Relaxed structures from a DFT study of the MnP-type NiSi(010) / CsCl-type NiAl(110) junction

They can include metastable forms and reference structures, such as a clean host or a free molecule. Learned potentials proposed many of the starting structures, and made any amorphous part.

The stack (Al40Ni83Si43), relaxed in r2SCAN under constraints:
166
Lattice="5.6488 0 0 0 15.7663 0 0 0 34" pbc="T T F"
Si 5.015 1.64 6.5
Ni 2.825 2.556 6.5
Si 1.324 4.268 6.5
Ni 3.515 5.183 6.5
Si 5.015 6.896 6.5
Ni 2.825 7.811 6.5
Si 1.324 9.523 6.5
Ni 3.515 10.439 6.5
Si 5.015 12.151 6.5
Ni 2.825 13.066 6.5
Si 1.324 14.779 6.5
Ni 3.515 15.694 6.5
Si 2.19 0.907 8.118
Ni 0.69 2.619 8.118
Si 4.149 3.535 8.118
Ni 0 5.247 8.118
Si 2.19 6.162 8.118
Ni 0.69 7.875 8.118
Si 4.149 8.79 8.118
Ni 0 10.502 8.118
Si 2.19 11.418 8.118
Ni 0.69 13.13 8.118
Si 4.149 14.045 8.118
Ni 0 15.758 8.118
Si 5.015 1.64 9.736
Ni 2.825 2.556 9.736
Si 1.324 4.268 9.736
Ni 3.515 5.183 9.736
Si 5.015 6.896 9.736
Ni 2.825 7.811 9.736
Si 1.324 9.523 9.736
Ni 3.515 10.439 9.736
Si 5.015 12.151 9.736
Ni 2.825 13.066 9.736
Si 1.324 14.779 9.736
Ni 3.515 15.694 9.736
Si 2.159 0.891 11.327
Si 4.177 3.527 11.339
Ni 0.01 5.26 11.347
Si 2.189 6.165 11.34
Ni 0.686 7.887 11.333
Si 4.154 8.8 11.338
Ni 5.643 10.513 11.335
Ni 5.644 15.752 11.32
Ni 0.697 2.622 11.364
Si 2.193 11.45 11.375
Ni 0.674 13.142 11.394
Si 4.133 14.017 11.381
Ni 2.866 2.545 12.925
Ni 3.538 5.198 12.946
Ni 2.813 7.828 12.916
Ni 3.514 15.676 12.878
Si 5.086 1.531 13.034
Si 1.362 4.295 12.962
Si 5.013 6.929 12.969
Si 1.292 9.539 12.972
Ni 3.488 10.418 12.967
Si 4.961 12.129 12.961
Si 1.287 14.812 13.039
Ni 2.832 13.083 13.054
Si 2.305 0.93 14.522
Ni 0.77 2.652 14.46
Si 4.198 3.547 14.484
Ni 0.645 13.07 14.489
Ni 0.024 5.288 14.574
Si 2.227 6.23 14.565
Ni 0.683 7.911 14.581
Si 4.109 8.775 14.609
Ni 5.618 10.496 14.63
Si 2.144 11.339 14.625
Si 4 14.391 14.824
Ni 0.228 15.731 14.933
Ni 2.792 12.944 16.048
Ni 2.782 2.732 16.062
Ni 3.547 5.234 16.132
Si 4.859 12.172 16.108
Si 5.018 6.95 16.164
Ni 2.816 7.783 16.21
Ni 3.467 10.337 16.192
Si 1.179 9.435 16.344
Si 4.292 1.032 16.417
Si 1.379 4.685 16.352
Ni 5.198 3.318 16.521
Ni 2.456 15.481 16.515
Si 0.954 1.502 16.632
Si 0.836 13.906 16.575
Ni 5.363 5.503 17.964
Ni 5.282 9.561 18.225
Al 3.745 3.623 18.349
Al 0.967 7.521 18.304
Ni 2.384 9.452 18.328
Al 1.042 11.476 18.338
Ni 2.442 1.539 18.408
Ni 2.324 5.57 18.353
Al 3.847 7.491 18.396
Al 3.739 11.481 18.356
Ni 5.24 13.342 18.362
Ni 5.167 1.604 18.503
Al 0.981 3.493 18.542
Ni 2.358 13.485 18.47
Al 3.856 15.314 18.5
Al 0.945 15.422 18.571
Al 0.953 5.545 20.373
Al 3.824 5.541 20.36
Ni 2.392 7.506 20.384
Ni 5.216 7.524 20.446
Al 0.97 9.475 20.376
Al 3.819 9.482 20.377
Ni 2.384 11.427 20.415
Ni 5.217 11.453 20.365
Al 0.993 1.595 20.513
Al 3.787 1.592 20.501
Ni 5.192 3.538 20.486
Ni 2.412 3.584 20.453
Al 0.974 13.406 20.477
Al 3.805 13.399 20.459
Ni 2.399 15.375 20.501
Ni 5.211 15.393 20.543
Ni 2.391 1.594 22.522
Ni 5.213 1.599 22.537
Al 0.984 3.578 22.491
Al 3.795 3.579 22.502
Ni 5.215 5.537 22.453
Ni 2.389 5.553 22.472
Al 0.981 7.511 22.468
Al 3.801 7.508 22.467
Ni 2.393 9.47 22.461
Ni 5.212 9.479 22.472
Al 0.976 11.434 22.466
Al 3.804 11.436 22.465
Ni 2.391 13.405 22.52
Ni 5.213 13.403 22.505
Al 0.982 15.381 22.523
Al 3.799 15.38 22.524
Al 0.978 1.594 24.531
Al 3.802 1.594 24.531
Ni 2.39 3.565 24.531
Ni 5.215 3.565 24.531
Al 0.978 5.536 24.531
Al 3.802 5.536 24.531
Ni 2.39 7.507 24.531
Ni 5.215 7.507 24.531
Al 0.978 9.477 24.531
Al 3.802 9.477 24.531
Ni 2.39 11.448 24.531
Ni 5.215 11.448 24.531
Al 0.978 13.419 24.531
Al 3.802 13.419 24.531
Ni 2.39 15.39 24.531
Ni 5.215 15.39 24.531
Ni 2.39 1.594 26.579
Ni 5.215 1.594 26.579
Al 0.978 3.565 26.579
Al 3.802 3.565 26.579
Ni 2.39 5.536 26.579
Ni 5.215 5.536 26.579
Al 0.978 7.507 26.579
Al 3.802 7.507 26.579
Ni 2.39 9.477 26.579
Ni 5.215 9.477 26.579
Al 0.978 11.448 26.579
Al 3.802 11.448 26.579
Ni 2.39 13.419 26.579
Ni 5.215 13.419 26.579
Al 0.978 15.39 26.579
Al 3.802 15.39 26.579

The stack (Al40Ni83Si43), relaxed in r2SCAN under constraints:
166
Lattice="5.6488 0 0 0 15.7663 0 0 0 34" pbc="T T F"
Si 5.015 1.64 6.5
Ni 2.825 2.556 6.5
Si 1.324 4.268 6.5
Ni 3.515 5.183 6.5
Si 5.015 6.896 6.5
Ni 2.825 7.811 6.5
Si 1.324 9.523 6.5
Ni 3.515 10.439 6.5
Si 5.015 12.151 6.5
Ni 2.825 13.066 6.5
Si 1.324 14.779 6.5
Ni 3.515 15.694 6.5
Si 2.19 0.907 8.118
Ni 0.69 2.619 8.118
Si 4.149 3.535 8.118
Ni 0 5.247 8.118
Si 2.19 6.162 8.118
Ni 0.69 7.875 8.118
Si 4.149 8.79 8.118
Ni 0 10.502 8.118
Si 2.19 11.418 8.118
Ni 0.69 13.13 8.118
Si 4.149 14.045 8.118
Ni 0 15.758 8.118
Si 5.015 1.64 9.736
Ni 2.825 2.556 9.736
Si 1.324 4.268 9.736
Ni 3.515 5.183 9.736
Si 5.015 6.896 9.736
Ni 2.825 7.811 9.736
Si 1.324 9.523 9.736
Ni 3.515 10.439 9.736
Si 5.015 12.151 9.736
Ni 2.825 13.066 9.736
Si 1.324 14.779 9.736
Ni 3.515 15.694 9.736
Ni 0.702 2.611 11.342
Ni 5.644 10.515 11.345
Si 2.172 11.428 11.337
Ni 0.686 13.142 11.348
Si 4.151 14.038 11.349
Si 2.201 0.895 11.362
Si 4.155 3.525 11.363
Ni 0.009 5.246 11.385
Si 2.184 6.159 11.355
Ni 0.676 7.884 11.354
Si 4.142 8.792 11.352
Ni 0.012 15.758 11.354
Ni 3.503 10.49 12.937
Si 5.09 1.603 13.016
Ni 2.861 2.511 12.986
Si 1.361 4.225 12.987
Ni 3.495 5.179 12.969
Si 4.996 6.933 13.001
Ni 2.788 7.816 12.957
Si 1.302 9.558 12.992
Si 5.03 12.182 12.992
Ni 2.828 13.057 12.971
Si 1.332 14.764 12.978
Ni 3.526 15.662 12.95
Ni 5.626 5.26 14.434
Si 4.246 3.483 14.493
Si 4.086 8.894 14.479
Si 2.237 0.835 14.636
Si 2.143 6.158 14.63
Ni 0.643 7.981 14.628
Ni 0.003 10.575 14.624
Ni 0 15.717 14.582
Ni 0.811 2.581 14.677
Si 2.226 11.456 14.651
Ni 0.658 13.151 14.65
Si 4.106 14.01 14.663
Ni 2.785 7.831 16.11
Ni 3.101 2.382 16.166
Si 4.032 5.762 16.201
Si 1.403 9.624 16.181
Ni 2.764 13.037 16.239
Si 1.264 14.817 16.249
Ni 3.461 15.554 16.211
Ni 3.571 10.401 16.273
Si 5.208 1.296 16.446
Si 1.836 4.226 16.425
Si 5.042 12.205 16.351
Ni 5.244 3.789 16.479
Ni 0.677 6.296 16.548
Si 4.964 8.165 16.595
Ni 3.605 4.536 18.163
Ni 0.94 8.492 18.17
Ni 0.848 12.598 18.17
Ni 0.89 0.558 18.252
Al 5.079 14.494 18.339
Ni 3.753 0.741 18.449
Al 2.355 6.567 18.4
Al 5.228 10.483 18.36
Al 2.296 10.592 18.414
Ni 3.831 12.425 18.376
Al 2.436 14.442 18.411
Al 2.243 2.573 18.493
Ni 0.931 4.621 18.521
Ni 3.736 8.614 18.453
Al 5.156 2.666 18.562
Al 5.09 6.497 18.581
Al 2.313 0.644 20.443
Al 5.17 0.656 20.445
Al 2.302 8.555 20.432
Al 5.169 8.557 20.443
Ni 3.748 10.518 20.407
Al 2.33 12.495 20.4
Al 5.18 12.485 20.401
Ni 0.918 14.453 20.378
Ni 3.722 2.604 20.484
Ni 0.917 2.656 20.54
Al 2.353 4.609 20.458
Al 5.121 4.601 20.5
Ni 0.92 6.554 20.489
Ni 3.72 6.619 20.522
Ni 0.924 10.526 20.486
Ni 3.761 14.451 20.461
Ni 3.739 0.648 22.517
Ni 0.919 0.658 22.503
Al 2.331 2.626 22.524
Al 5.144 2.623 22.522
Ni 0.915 4.601 22.544
Ni 3.735 4.6 22.514
Al 2.324 6.578 22.52
Al 5.15 6.579 22.518
Ni 0.916 8.545 22.496
Ni 3.737 8.559 22.511
Al 2.336 10.523 22.493
Al 5.15 10.522 22.493
Ni 0.92 12.492 22.485
Ni 3.745 12.486 22.483
Al 2.326 14.451 22.482
Al 5.163 14.453 22.486
Al 2.328 0.661 24.546
Al 5.152 0.661 24.546
Ni 0.916 2.632 24.546
Ni 3.74 2.632 24.546
Al 2.328 4.603 24.546
Al 5.152 4.603 24.546
Ni 0.916 6.574 24.546
Ni 3.74 6.574 24.546
Al 2.328 8.544 24.546
Al 5.152 8.544 24.546
Ni 0.916 10.515 24.546
Ni 3.74 10.515 24.546
Al 2.328 12.486 24.546
Al 5.152 12.486 24.546
Ni 0.916 14.457 24.546
Ni 3.74 14.457 24.546
Ni 0.916 0.661 26.593
Ni 3.74 0.661 26.593
Al 2.328 2.632 26.593
Al 5.152 2.632 26.593
Ni 0.916 4.603 26.593
Ni 3.74 4.603 26.593
Al 2.328 6.574 26.593
Al 5.152 6.574 26.593
Ni 0.916 8.544 26.593
Ni 3.74 8.544 26.593
Al 2.328 10.515 26.593
Al 5.152 10.515 26.593
Ni 0.916 12.486 26.593
Ni 3.74 12.486 26.593
Al 2.328 14.457 26.593
Al 5.152 14.457 26.593

The stack (Al40Ni83Si43), relaxed in r2SCAN under constraints:
166
Lattice="5.6488 0 0 0 15.7663 0 0 0 34" pbc="T T F"
Si 5.015 1.64 6.5
Ni 2.825 2.556 6.5
Si 1.324 4.268 6.5
Ni 3.515 5.183 6.5
Si 5.015 6.896 6.5
Ni 2.825 7.811 6.5
Si 1.324 9.523 6.5
Ni 3.515 10.439 6.5
Si 5.015 12.151 6.5
Ni 2.825 13.066 6.5
Si 1.324 14.779 6.5
Ni 3.515 15.694 6.5
Si 2.19 0.907 8.118
Ni 0.69 2.619 8.118
Si 4.149 3.535 8.118
Ni 0 5.247 8.118
Si 2.19 6.162 8.118
Ni 0.69 7.875 8.118
Si 4.149 8.79 8.118
Ni 0 10.502 8.118
Si 2.19 11.418 8.118
Ni 0.69 13.13 8.118
Si 4.149 14.045 8.118
Ni 0 15.758 8.118
Si 5.015 1.64 9.736
Ni 2.825 2.556 9.736
Si 1.324 4.268 9.736
Ni 3.515 5.183 9.736
Si 5.015 6.896 9.736
Ni 2.825 7.811 9.736
Si 1.324 9.523 9.736
Ni 3.515 10.439 9.736
Si 5.015 12.151 9.736
Ni 2.825 13.066 9.736
Si 1.324 14.779 9.736
Ni 3.515 15.694 9.736
Si 2.163 0.893 11.323
Ni 0.677 2.626 11.335
Si 4.173 3.534 11.321
Ni 0.007 5.261 11.345
Si 2.181 6.176 11.341
Ni 0.686 7.899 11.358
Si 4.147 8.803 11.363
Ni 0.014 10.508 11.356
Si 2.203 11.41 11.368
Ni 0.689 13.128 11.359
Si 4.148 14.018 11.365
Ni 5.648 15.753 11.361
Ni 2.796 2.572 12.879
Ni 3.519 5.183 12.915
Ni 3.515 15.683 12.918
Si 5 1.648 13.016
Si 1.309 4.273 12.992
Si 5.014 6.91 12.973
Ni 2.83 7.823 12.977
Si 1.32 9.552 13.027
Ni 3.517 10.437 13.006
Si 5.06 12.115 13.009
Ni 2.819 13.038 12.992
Si 1.295 14.75 13.027
Si 2.094 0.965 14.361
Si 4.058 3.548 14.55
Ni 5.634 5.271 14.506
Si 4.217 14.019 14.511
Ni 5.581 0.008 14.646
Ni 0.594 2.701 14.627
Si 2.249 6.14 14.556
Ni 0.712 7.861 14.595
Si 4.155 8.766 14.637
Ni 0.01 10.506 14.696
Si 2.212 11.412 14.674
Ni 0.691 13.134 14.671
Ni 3.718 5.283 16.141
Ni 2.845 13.222 16.054
Ni 2.878 7.724 16.218
Ni 3.494 10.305 16.209
Si 4.846 12.133 16.232
Si 1.335 9.359 16.253
Ni 4.181 1.924 16.41
Si 5.104 7.156 16.399
Si 1.102 14.703 16.397
Si 3.498 15.496 16.383
Ni 1.549 1.224 16.455
Si 2.392 3.454 16.511
Si 5.566 3.822 16.576
Ni 1.272 5.664 16.576
Ni 1.266 11.56 16.953
Ni 1.073 7.838 18.076
Ni 4.049 3.8 18.342
Ni 4.026 11.765 18.348
Al 5.547 1.848 18.437
Al 2.704 5.924 18.414
Ni 4.135 7.879 18.435
Al 2.6 9.795 18.447
Al 5.499 9.906 18.378
Al 2.635 13.685 18.43
Al 2.684 1.806 18.504
Ni 1.298 3.9 18.524
Al 5.462 5.784 18.543
Al 5.515 13.623 18.454
Ni 1.207 15.61 18.546
Ni 4.11 15.669 18.567
Al 2.644 7.814 20.421
Al 5.497 7.811 20.428
Ni 4.067 9.795 20.416
Al 2.616 11.737 20.447
Ni 4.069 13.653 20.427
Ni 1.25 1.869 20.499
Ni 4.091 1.87 20.496
Al 5.481 3.847 20.502
Al 2.683 3.85 20.505
Ni 1.268 5.815 20.521
Ni 4.055 5.847 20.495
Ni 1.235 9.761 20.521
Al 5.499 11.736 20.46
Ni 1.249 13.731 20.512
Al 2.678 15.664 20.531
Al 5.479 15.664 20.555
Al 2.663 1.89 22.539
Al 5.491 1.892 22.545
Ni 4.076 3.862 22.538
Al 2.665 5.842 22.541
Al 5.483 5.839 22.531
Ni 1.246 7.812 22.49
Ni 4.073 7.814 22.521
Al 2.665 9.776 22.521
Al 5.473 9.779 22.525
Ni 4.067 11.738 22.515
Ni 1.248 11.752 22.531
Al 2.674 13.707 22.531
Al 5.471 13.705 22.532
Ni 1.254 3.863 22.56
Ni 1.253 15.665 22.555
Ni 4.074 15.69 22.578
Ni 1.248 1.902 24.576
Ni 4.073 1.902 24.576
Al 2.661 3.873 24.576
Al 5.485 3.873 24.576
Ni 1.248 5.844 24.576
Ni 4.073 5.844 24.576
Al 2.661 7.815 24.576
Al 5.485 7.815 24.576
Ni 1.248 9.786 24.576
Ni 4.073 9.786 24.576
Al 2.661 11.756 24.576
Al 5.485 11.756 24.576
Ni 1.248 13.727 24.576
Ni 4.073 13.727 24.576
Al 2.661 15.698 24.576
Al 5.485 15.698 24.576
Al 2.661 1.902 26.623
Al 5.485 1.902 26.623
Ni 1.248 3.873 26.623
Ni 4.073 3.873 26.623
Al 2.661 5.844 26.623
Al 5.485 5.844 26.623
Ni 1.248 7.815 26.623
Ni 4.073 7.815 26.623
Al 2.661 9.786 26.623
Al 5.485 9.786 26.623
Ni 1.248 11.756 26.623
Ni 4.073 11.756 26.623
Al 2.661 13.727 26.623
Al 5.485 13.727 26.623
Ni 1.248 15.698 26.623
Ni 4.073 15.698 26.623

The stack (Al39Ni82Si43), relaxed in r2SCAN under constraints:
164
Lattice="5.6488 0 0 0 15.7663 0 0 0 34" pbc="T T F"
Si 5.015 1.64 6.5
Ni 2.825 2.556 6.5
Si 1.324 4.268 6.5
Ni 3.515 5.183 6.5
Si 5.015 6.896 6.5
Ni 2.825 7.811 6.5
Si 1.324 9.523 6.5
Ni 3.515 10.439 6.5
Si 5.015 12.151 6.5
Ni 2.825 13.066 6.5
Si 1.324 14.779 6.5
Ni 3.515 15.694 6.5
Si 2.19 0.907 8.118
Ni 0.69 2.619 8.118
Si 4.149 3.535 8.118
Ni 0 5.247 8.118
Si 2.19 6.162 8.118
Ni 0.69 7.875 8.118
Si 4.149 8.79 8.118
Ni 0 10.502 8.118
Si 2.19 11.418 8.118
Ni 0.69 13.13 8.118
Si 4.149 14.045 8.118
Ni 0 15.758 8.118
Si 5.015 1.64 9.736
Ni 2.825 2.556 9.736
Si 1.324 4.268 9.736
Ni 3.515 5.183 9.736
Si 5.015 6.896 9.736
Ni 2.825 7.811 9.736
Si 1.324 9.523 9.736
Ni 3.515 10.439 9.736
Si 5.015 12.151 9.736
Ni 2.825 13.066 9.736
Si 1.324 14.779 9.736
Ni 3.515 15.694 9.736
Ni 0.7 2.619 11.348
Si 2.168 6.155 11.328
Ni 0.678 7.883 11.331
Si 4.147 8.796 11.341
Si 2.181 11.407 11.346
Ni 0.688 13.135 11.331
Si 4.159 14.06 11.349
Ni 0.017 0.009 11.37
Si 2.209 0.906 11.371
Si 4.168 3.513 11.351
Ni 0.017 5.241 11.368
Ni 5.64 10.511 11.35
Ni 3.526 5.182 12.898
Ni 2.8 7.819 12.914
Ni 2.816 13.049 12.923
Ni 2.859 2.541 12.984
Si 1.329 4.222 13.04
Si 4.986 6.945 12.968
Si 1.307 9.522 12.96
Ni 3.483 10.427 12.965
Si 5.007 12.159 12.961
Si 1.349 14.769 12.967
Ni 3.534 15.692 12.981
Si 5.087 1.644 13.054
Si 4.2 3.595 14.512
Ni 0.014 5.381 14.504
Si 2.216 6.212 14.504
Ni 5.576 10.486 14.519
Si 2.23 0.893 14.646
Ni 0.61 7.933 14.564
Si 2.158 11.44 14.577
Ni 0.673 13.159 14.618
Si 4.148 13.978 14.574
Ni 0.033 15.695 14.574
Si 4.078 8.733 14.653
Ni 0.757 2.602 14.756
Ni 2.518 7.941 16.14
Ni 3.439 10.39 16.132
Si 4.96 12.065 16.125
Ni 3.503 15.526 16.076
Ni 3.254 2.38 16.237
Ni 2.801 13.014 16.151
Ni 2.001 4.588 16.29
Si 1.18 9.8 16.257
Si 1.31 14.816 16.343
Si 5.184 1.188 16.414
Si 3.826 6.077 16.428
Ni 5.094 4.088 16.505
Si 0.644 6.458 16.494
Si 1.308 2.51 17.187
Ni 5.288 10.498 17.939
Ni 0.765 0.489 18.244
Al 3.729 8.55 18.159
Al 0.899 12.528 18.187
Al 3.329 0.807 18.29
Al 3.479 4.261 18.316
Ni 2.299 6.428 18.253
Ni 2.207 10.452 18.302
Al 3.701 12.418 18.31
Ni 2.317 14.39 18.315
Ni 5.034 2.503 18.442
Ni 4.99 6.477 18.377
Al 0.85 8.386 18.352
Al 0.783 4.558 18.489
Al 0.786 14.428 20.201
Al 0.881 2.48 20.288
Ni 5.045 8.443 20.338
Ni 2.277 8.467 20.302
Al 0.835 10.431 20.277
Al 3.68 10.441 20.263
Ni 2.244 12.432 20.289
Ni 5.107 12.398 20.32
Al 3.712 14.38 20.281
Ni 2.252 0.504 20.416
Ni 5.014 0.632 20.365
Al 3.611 2.54 20.414
Ni 2.227 4.531 20.426
Ni 5.028 4.49 20.392
Al 0.822 6.495 20.384
Al 3.635 6.477 20.369
Ni 5.073 10.433 22.335
Ni 2.236 14.358 22.346
Ni 5.072 14.361 22.346
Al 0.813 0.555 22.382
Al 3.653 0.559 22.399
Ni 2.215 2.524 22.395
Ni 5.072 2.539 22.401
Al 0.815 4.508 22.404
Al 3.645 4.506 22.421
Ni 2.235 6.483 22.394
Ni 5.06 6.484 22.414
Al 0.835 8.467 22.363
Al 3.65 8.468 22.377
Ni 2.245 10.441 22.363
Al 0.838 12.402 22.36
Al 3.659 12.398 22.357
Ni 2.24 0.57 24.421
Ni 5.064 0.57 24.421
Al 0.828 2.541 24.421
Al 3.652 2.541 24.421
Ni 2.24 4.512 24.421
Ni 5.064 4.512 24.421
Al 0.828 6.483 24.421
Al 3.652 6.483 24.421
Ni 2.24 8.453 24.421
Ni 5.064 8.453 24.421
Al 0.828 10.424 24.421
Al 3.652 10.424 24.421
Ni 2.24 12.395 24.421
Ni 5.064 12.395 24.421
Al 0.828 14.366 24.421
Al 3.652 14.366 24.421
Al 0.828 0.57 26.468
Al 3.652 0.57 26.468
Ni 2.24 2.541 26.468
Ni 5.064 2.541 26.468
Al 0.828 4.512 26.468
Al 3.652 4.512 26.468
Ni 2.24 6.483 26.468
Ni 5.064 6.483 26.468
Al 0.828 8.453 26.468
Al 3.652 8.453 26.468
Ni 2.24 10.424 26.468
Ni 5.064 10.424 26.468
Al 0.828 12.395 26.468
Al 3.652 12.395 26.468
Ni 2.24 14.366 26.468
Ni 5.064 14.366 26.468

The stack (Al40Ni82Si42), relaxed in r2SCAN under constraints:
164
Lattice="5.6488 0 0 0 15.7663 0 0 0 34" pbc="T T F"
Si 5.015 1.64 6.5
Ni 2.825 2.556 6.5
Si 1.324 4.268 6.5
Ni 3.515 5.183 6.5
Si 5.015 6.896 6.5
Ni 2.825 7.811 6.5
Si 1.324 9.523 6.5
Ni 3.515 10.439 6.5
Si 5.015 12.151 6.5
Ni 2.825 13.066 6.5
Si 1.324 14.779 6.5
Ni 3.515 15.694 6.5
Si 2.19 0.907 8.118
Ni 0.69 2.619 8.118
Si 4.149 3.535 8.118
Ni 0 5.247 8.118
Si 2.19 6.162 8.118
Ni 0.69 7.875 8.118
Si 4.149 8.79 8.118
Ni 0 10.502 8.118
Si 2.19 11.418 8.118
Ni 0.69 13.13 8.118
Si 4.149 14.045 8.118
Ni 0 15.758 8.118
Si 5.015 1.64 9.736
Ni 2.825 2.556 9.736
Si 1.324 4.268 9.736
Ni 3.515 5.183 9.736
Si 5.015 6.896 9.736
Ni 2.825 7.811 9.736
Si 1.324 9.523 9.736
Ni 3.515 10.439 9.736
Si 5.015 12.151 9.736
Ni 2.825 13.066 9.736
Si 1.324 14.779 9.736
Ni 3.515 15.694 9.736
Si 2.173 6.143 11.332
Ni 0.687 7.873 11.325
Si 4.168 8.78 11.323
Ni 5.64 10.505 11.33
Si 2.174 11.409 11.326
Ni 0.685 13.144 11.338
Ni 0.012 0.016 11.369
Si 2.215 0.923 11.387
Ni 0.683 2.625 11.388
Si 4.142 3.516 11.373
Ni 0.007 5.239 11.352
Si 4.154 14.08 11.352
Ni 3.524 5.169 12.921
Ni 2.818 7.825 12.89
Si 1.315 9.524 12.934
Ni 3.497 10.406 12.924
Si 4.982 12.135 12.913
Ni 2.813 13.046 12.89
Si 5.016 1.665 13.033
Ni 2.841 2.568 13.035
Si 1.312 4.268 13.039
Si 5.004 6.912 12.975
Si 1.343 14.798 12.979
Ni 3.519 15.707 13.03
Si 2.173 6.255 14.433
Ni 0.632 7.953 14.54
Ni 5.605 10.487 14.512
Si 2.203 11.396 14.55
Ni 0.702 13.088 14.489
Si 4.177 13.97 14.529
Ni 0.684 2.638 14.618
Ni 5.628 5.336 14.597
Si 4.097 8.745 14.627
Ni 0.025 15.733 14.623
Si 2.176 0.909 14.686
Si 4.104 3.619 14.781
Ni 2.248 4.618 16.074
Ni 2.57 7.908 16.111
Ni 3.484 10.398 16.14
Si 5.033 12.114 16.131
Ni 2.872 12.967 16.089
Ni 3.512 15.51 16.069
Si 5.05 1.567 16.211
Si 1.22 9.756 16.234
Si 1.209 14.533 16.239
Ni 2.976 2.319 16.31
Si 3.993 6.113 16.301
Si 0.765 6.403 16.475
Ni 5.345 10.37 17.897
Ni 5.133 14.254 17.958
Al 3.674 4.248 18.144
Al 3.813 8.415 18.137
Al 0.903 4.329 18.175
Ni 2.377 6.332 18.185
Al 0.979 12.341 18.215
Ni 2.342 14.307 18.217
Al 0.883 0.467 18.301
Al 3.689 0.527 18.301
Ni 5.087 6.315 18.321
Al 0.911 8.271 18.319
Ni 2.259 10.277 18.3
Al 3.707 12.217 18.279
Ni 5.161 2.389 18.354
Ni 2.22 2.406 18.562
Ni 5.127 4.374 20.21
Al 0.876 14.225 20.241
Al 3.749 14.224 20.246
Ni 2.298 0.401 20.32
Ni 5.119 0.441 20.34
Ni 2.299 4.386 20.29
Al 0.914 6.334 20.309
Al 3.704 6.33 20.314
Ni 2.344 8.323 20.265
Ni 5.122 8.272 20.306
Al 0.885 10.28 20.267
Al 3.75 10.279 20.255
Ni 5.144 12.248 20.278
Ni 2.315 12.257 20.294
Al 0.862 2.406 20.427
Al 3.716 2.41 20.384
Al 0.888 4.377 22.342
Al 3.723 4.373 22.337
Ni 2.31 6.335 22.347
Al 0.905 8.309 22.33
Al 3.719 8.314 22.343
Ni 5.14 10.274 22.33
Al 3.726 12.25 22.334
Al 0.897 12.254 22.335
Ni 2.31 14.22 22.316
Ni 5.13 14.224 22.326
Al 0.894 0.415 22.363
Al 3.714 0.418 22.362
Ni 2.307 2.396 22.412
Ni 5.124 2.397 22.409
Ni 5.132 6.338 22.363
Ni 2.31 10.285 22.356
Ni 2.308 0.427 24.392
Ni 5.132 0.427 24.392
Al 0.896 2.398 24.392
Al 3.72 2.398 24.392
Ni 2.308 4.369 24.392
Ni 5.132 4.369 24.392
Al 0.896 6.34 24.392
Al 3.72 6.34 24.392
Ni 2.308 8.31 24.392
Ni 5.132 8.31 24.392
Al 0.896 10.281 24.392
Al 3.72 10.281 24.392
Ni 2.308 12.252 24.392
Ni 5.132 12.252 24.392
Al 0.896 14.223 24.392
Al 3.72 14.223 24.392
Al 0.896 0.427 26.439
Al 3.72 0.427 26.439
Ni 2.308 2.398 26.439
Ni 5.132 2.398 26.439
Al 0.896 4.369 26.439
Al 3.72 4.369 26.439
Ni 2.308 6.34 26.439
Ni 5.132 6.34 26.439
Al 0.896 8.31 26.439
Al 3.72 8.31 26.439
Ni 2.308 10.281 26.439
Ni 5.132 10.281 26.439
Al 0.896 12.252 26.439
Al 3.72 12.252 26.439
Ni 2.308 14.223 26.439
Ni 5.132 14.223 26.439
